Relaxed point defects in Mg3ZnSe4 (P-43m)

Each is one defect in a periodic cell, named by the atoms that it adds and removes. Nearby atoms may have rearranged, and its site needn't be the most stable one. Unless it was free, the lattice is the bulk crystal's, which may come from another functional.

One Mg vacancy (Mg17Se24Zn6, charge -2), relaxed in r2SCAN+rVV10:
47
Lattice="-5.8575 -5.8575 5.8575 -5.8575 5.8575 5.8575 -5.8575 0 -11.715" pbc="T T T"
Mg -8.704 0.044 -8.725
Se -7.197 1.498 -7.357
Zn -5.965 0.045 -5.913
Mg -8.708 2.874 -5.912
Mg -8.861 -2.982 -5.808
Zn -11.769 -0.059 -5.801
Se -10.278 1.448 -4.45
Se -10.373 -4.359 -4.364
Se -13.056 -1.485 -4.376
Se -7.315 -1.43 -4.424
Se -4.435 1.415 -4.428
Mg -14.549 -0.056 -2.968
Mg -5.894 -2.928 -2.938
Mg -8.877 -0.055 -2.896
Mg -2.929 0.009 -2.931
Mg -11.713 2.925 -2.932
Mg -5.87 2.927 -2.948
Se -10.369 -1.483 -1.486
Se -16.112 -1.43 -1.438
Se -4.439 -1.435 -1.429
Se -13.148 1.447 -1.413
Se -7.298 1.416 -1.438
Se -10.292 4.432 -1.418
Mg -8.871 -2.881 -0.058
Zn -11.659 -0.057 -0.062
Zn -17.462 0.045 0.048
Zn -5.863 0.014 0.015
Mg -8.797 2.928 -0.01
Se -13.151 -1.412 1.44
Se -7.294 -1.446 1.421
Se -10.289 1.436 1.44
Se -4.405 1.424 1.422
Se -7.275 4.423 1.425
Mg -5.843 -2.931 2.943
Mg -14.723 0.045 2.86
Mg -8.785 0.002 2.927
Mg -5.82 2.93 2.933
Se -7.277 -4.444 4.423
Se -10.276 -1.447 4.432
Se -4.418 -1.413 4.411
Se -13.166 1.423 4.431
Se -7.28 1.436 4.415
Zn -11.708 0.013 5.838
Mg -8.698 -2.882 5.912
Mg -8.774 2.928 5.864
Se -10.273 1.415 7.291
Se -7.278 4.43 7.27

One Mg vacancy (Mg17Se24Zn6, charge -1, atomic moments summing to 0.6 μB), relaxed in r2SCAN+rVV10:
47
Lattice="-5.8575 -5.8575 5.8575 -5.8575 5.8575 5.8575 -5.8575 0 -11.715" pbc="T T T"
Mg -8.676 0.052 -8.781
Se -7.149 1.479 -7.328
Zn -11.715 -0.016 -5.851
Zn -5.916 0.001 -5.87
Mg -8.683 2.919 -5.898
Mg -8.89 -2.942 -5.818
Se -10.259 1.463 -4.468
Se -10.424 -4.37 -4.379
Se -13.001 -1.457 -4.4
Se -7.332 -1.437 -4.42
Se -4.455 1.418 -4.407
Mg -5.892 -2.931 -2.929
Mg -8.892 -0.05 -2.918
Mg -14.539 -0.046 -2.948
Mg -2.926 0.006 -2.929
Mg -11.715 2.917 -2.931
Mg -5.883 2.931 -2.912
Se -10.433 -1.463 -1.464
Se -16.093 -1.438 -1.445
Se -4.436 -1.436 -1.433
Se -7.319 1.392 -1.434
Se -13.171 1.464 -1.394
Se -10.298 4.409 -1.406
Mg -8.892 -2.911 -0.048
Zn -17.494 0.006 0.01
Zn -11.714 -0.014 -0.014
Zn -5.857 0.004 0.007
Mg -8.789 2.916 0.004
Se -7.307 -1.449 1.399
Se -10.294 1.428 1.445
Se -4.395 1.429 1.414
Se -7.276 4.423 1.426
Se -13.168 -1.386 1.477
Mg -5.832 -2.926 2.909
Mg -8.785 -0.012 2.927
Mg -14.753 0.054 2.914
Mg -5.822 2.929 2.923
Se -7.255 -4.44 4.407
Se -4.4 -1.388 4.377
Se -13.176 1.429 4.437
Se -7.276 1.43 4.407
Se -10.264 -1.45 4.452
Zn -11.712 0.006 5.842
Mg -8.678 -2.91 5.9
Mg -8.78 2.918 5.85
Se -10.255 1.396 7.285
Se -7.268 4.412 7.255

One Zn vacancy (Mg18Se24Zn5, charge -2), relaxed in r2SCAN+rVV10:
47
Lattice="-5.8575 -5.8575 5.8575 -5.8575 5.8575 5.8575 -5.8575 0 -11.715" pbc="T T T"
Se -7.282 1.429 -7.292
Zn -5.853 0.002 -5.897
Mg -8.828 2.964 -5.931
Mg -8.836 -2.963 -5.818
Se -10.288 -4.417 -4.427
Se -13.142 -1.408 -4.429
Se -7.273 -1.421 -4.443
Se -10.28 1.436 -4.428
Se -4.431 1.421 -4.441
Mg -11.673 -2.959 -2.976
Mg -11.787 2.959 -2.975
Mg -5.868 -2.925 -2.922
Mg -14.685 -0.057 -2.881
Mg -8.798 -0.005 -2.947
Mg -2.879 0.059 -2.886
Se -10.295 -1.415 -1.415
Se -4.419 -1.44 -1.443
Se -13.141 1.428 -1.418
Se -7.285 1.423 -1.438
Se -10.277 4.411 -1.44
Mg -8.786 -2.922 0.001
Zn -11.747 -0.001 0.009
Zn -5.823 -0.001 -0.008
Mg -8.787 2.93 0
Se -13.154 -1.44 1.442
Se -7.276 -1.415 1.415
Se -10.287 1.423 1.44
Se -4.429 1.431 1.416
Se -7.296 4.412 1.438
Mg -11.707 -2.924 2.922
Mg -2.882 -0.055 2.875
Mg -8.773 -0.006 2.947
Mg -14.696 0.058 2.884
Mg -5.896 -2.962 2.973
Mg -5.783 2.964 2.973
Se -7.284 -4.417 4.424
Se -10.299 -1.421 4.441
Se -4.423 -1.412 4.421
Se -13.146 1.421 4.44
Se -7.289 1.437 4.424
Se -4.443 4.442 4.444
Mg -8.733 -2.962 5.816
Zn -11.72 0.004 5.893
Zn -5.852 -0.003 5.851
Mg -8.744 2.963 5.927
Se -10.288 1.427 7.289
Se -7.269 4.439 7.267

Se in place of one Mg atom (Mg17Se25Zn6, charge +2), relaxed in r2SCAN+rVV10:
48
Lattice="-5.8575 -5.8575 5.8575 -5.8575 5.8575 5.8575 -5.8575 0 -11.715" pbc="T T T"
Se -7.288 1.396 -7.245
Zn -11.611 0.066 -5.951
Mg -8.744 -2.863 -5.898
Zn -5.734 -0.047 -5.794
Mg -8.826 2.998 -5.811
Se -10.291 -4.456 -4.462
Se -7.254 -1.425 -4.448
Se -10.274 1.424 -4.433
Se -4.435 1.459 -4.411
Se -13.145 4.411 -4.423
Mg -8.721 0.035 -2.985
Se -11.717 -2.925 -2.928
Mg -2.93 0.001 -2.932
Mg -11.715 2.922 -2.927
Mg -5.86 2.934 -2.883
Se -10.292 -1.393 -1.401
Se -4.412 -1.422 -1.43
Se -13.152 1.421 -1.421
Se -7.293 1.409 -1.418
Se -10.284 4.412 -1.432
Zn -0.126 -0.051 -0.065
Mg -8.729 -2.992 0.038
Zn -5.848 -0.015 -0.015
Mg -8.769 2.923 0.006
Zn -11.797 0.064 0.086
Se -7.287 -1.419 1.405
Se -10.27 1.408 1.413
Se -4.462 1.44 1.437
Se -7.298 4.438 1.429
Se -13.156 -1.419 1.456
Mg -2.97 -0.02 2.844
Mg -5.854 -2.931 2.88
Mg -8.781 -0.023 2.928
Mg -11.672 2.928 2.929
Mg -5.898 2.932 2.931
Mg -14.602 -0.018 3.017
Se -7.281 -4.404 4.409
Se -10.275 -1.42 4.45
Se -4.413 -1.43 4.399
Se -13.108 1.44 4.425
Se -7.293 1.405 4.449
Se -4.455 4.436 4.449
Mg -8.842 -2.997 5.82
Zn -11.715 -0.018 5.869
Mg -8.799 2.922 5.852
Se -7.269 -1.401 7.259
Se -10.271 1.405 7.276
Mg -8.842 0.031 8.842

Se in place of one Mg atom (Mg17Se25Zn6, charge -2), relaxed in r2SCAN+rVV10:
48
Lattice="-5.8575 -5.8575 5.8575 -5.8575 5.8575 5.8575 -5.8575 0 -11.715" pbc="T T T"
Mg -8.692 0.019 -8.795
Se -10.166 -1.484 -7.341
Se -7.233 1.319 -7.225
Se -10.327 4.442 -7.222
Zn -11.356 0.21 -6.068
Mg -8.641 2.962 -5.956
Mg -8.779 -3.062 -5.817
Zn -5.837 -0.075 -5.835
Zn -11.631 -5.812 -5.748
Se -7.267 -1.508 -4.41
Se -4.414 1.361 -4.376
Se -10.122 1.507 -4.432
Se -13.12 4.379 -4.428
Se -10.302 -4.396 -4.349
Se -13.193 -2.456 -3.432
Mg -14.534 -0.19 -2.893
Mg -8.821 -0.115 -2.899
Mg -11.692 2.883 -2.935
Mg -5.88 2.877 -2.923
Mg -2.919 -0.025 -2.836
Se -10.309 -1.524 -1.471
Se -4.433 -1.5 -1.372
Se -13.087 1.365 -1.433
Se -7.297 1.355 -1.422
Se -10.239 4.363 -1.42
Mg -8.857 -2.946 -0.025
Zn -11.575 -0.079 -0.05
Zn -5.915 -0.085 0.035
Mg -8.761 2.873 0.027
Se -13.079 -1.42 1.438
Se -4.497 1.324 1.43
Se -7.305 4.453 1.425
Se -7.337 -1.501 1.473
Se -10.246 1.387 1.48
Mg -14.667 -0.001 2.875
Mg -5.781 3.009 2.856
Mg -5.89 -2.951 2.998
Mg -8.782 -0.058 3.021
Mg -11.711 2.872 2.953
Se -7.242 1.551 4.301
Se -13.15 1.393 4.45
Se -7.299 -4.437 4.519
Se -10.323 -1.522 4.48
Zn -11.691 0.007 5.868
Mg -8.772 2.84 5.923
Mg -8.717 -2.957 6.073
Se -7.497 -0.696 6.568
Se -10.315 1.394 7.386

Se in place of one Mg atom (Mg17Se25Zn6, charge -1, atomic moments summing to 0.6 μB), relaxed in r2SCAN+rVV10:
48
Lattice="-5.8575 -5.8575 5.8575 -5.8575 5.8575 5.8575 -5.8575 0 -11.715" pbc="T T T"
Se -7.431 1.059 -6.885
Mg -8.831 -2.885 -5.868
Mg -8.748 2.966 -5.811
Zn -5.699 -0.161 -5.662
Se -13.085 4.436 -4.474
Se -10.319 -4.392 -4.437
Se -4.377 1.431 -4.369
Se -10.29 1.467 -4.417
Se -7.294 -1.498 -4.338
Se -12.805 -3.362 -3.048
Mg -14.548 0.002 -2.971
Mg -8.866 -0.046 -2.888
Mg -2.885 -0.004 -2.891
Mg -11.739 2.933 -2.905
Mg -5.884 2.937 -2.946
Se -10.343 -1.453 -1.453
Se -16.062 -1.449 -1.486
Se -7.302 1.416 -1.468
Se -4.417 -1.439 -1.421
Se -13.147 1.447 -1.393
Se -10.246 4.404 -1.419
Mg -8.851 -2.87 -0.044
Zn -17.46 -0.004 -0.021
Zn -11.621 -0.015 -0.037
Zn -5.908 -0.023 -0.039
Mg -8.75 2.903 0.005
Se -4.496 1.429 1.34
Se -13.134 -1.366 1.446
Se -7.298 -1.441 1.418
Se -7.277 4.446 1.414
Se -10.264 1.447 1.451
Mg -2.808 0.164 2.785
Mg -5.846 -2.921 2.912
Mg -8.769 0 2.93
Mg -14.678 0.062 2.919
Mg -5.827 2.956 2.881
Mg -11.71 2.877 2.984
Se -4.361 -1.382 4.289
Se -7.232 -4.44 4.43
Se -10.292 -1.437 4.399
Se -7.266 1.486 4.371
Se -13.161 1.421 4.474
Zn -5.724 0.076 5.717
Mg -8.763 -2.945 5.846
Zn -11.687 -0.002 5.843
Mg -8.76 2.929 5.866
Se -7.313 -1.246 7.015
Se -10.267 1.427 7.281

Se in place of one Mg atom (Mg17Se25Zn6, charge -3, atomic moments summing to 0.6 μB), relaxed in r2SCAN+rVV10:
48
Lattice="-5.8575 -5.8575 5.8575 -5.8575 5.8575 5.8575 -5.8575 0 -11.715" pbc="T T T"
Mg -8.622 0.218 -8.797
Se -10.12 -1.413 -7.384
Se -7.062 1.165 -7.035
Zn -11.36 0.245 -6.092
Mg -8.564 3 -6.132
Mg -8.836 -3.048 -5.824
Zn -5.805 -0.262 -5.669
Zn -11.713 -5.684 -5.596
Se -10.082 1.564 -4.493
Se -13.128 4.401 -4.353
Se -7.3 -1.635 -4.305
Se -4.363 1.287 -4.31
Se -10.378 -4.242 -4.229
Se -14.097 -2.643 -3.254
Mg -5.898 2.849 -2.968
Mg -14.602 -0.107 -2.932
Mg -8.89 -0.122 -2.944
Mg -11.642 2.891 -2.924
Mg -2.801 -0.079 -2.81
Se -10.425 -1.51 -1.512
Se -7.306 1.291 -1.483
Se -4.365 -1.601 -1.431
Se -13.102 1.4 -1.436
Se -10.161 4.297 -1.358
Se -16.221 -1.181 -1.173
Mg -8.98 -2.978 -0.064
Zn -5.962 -0.251 -0.073
Zn -11.605 -0.048 -0.031
Mg -8.63 2.835 0.07
Se -4.551 1.149 1.227
Se -7.409 -1.567 1.431
Se -13.116 -1.403 1.432
Se -10.189 1.36 1.473
Se -7.137 4.39 1.483
Mg -5.269 3.077 2.807
Mg -14.739 0.014 2.872
Mg -5.863 -2.895 2.983
Mg -11.684 2.762 2.979
Mg -8.666 -0.015 3.056
Se -7.056 1.676 4.17
Se -10.366 -1.46 4.393
Se -7.291 -4.363 4.523
Se -13.206 1.374 4.465
Zn -11.716 0.021 5.872
Mg -8.633 2.807 5.886
Mg -8.833 -2.897 5.967
Se -7.501 -0.643 6.514
Se -10.316 1.46 7.329
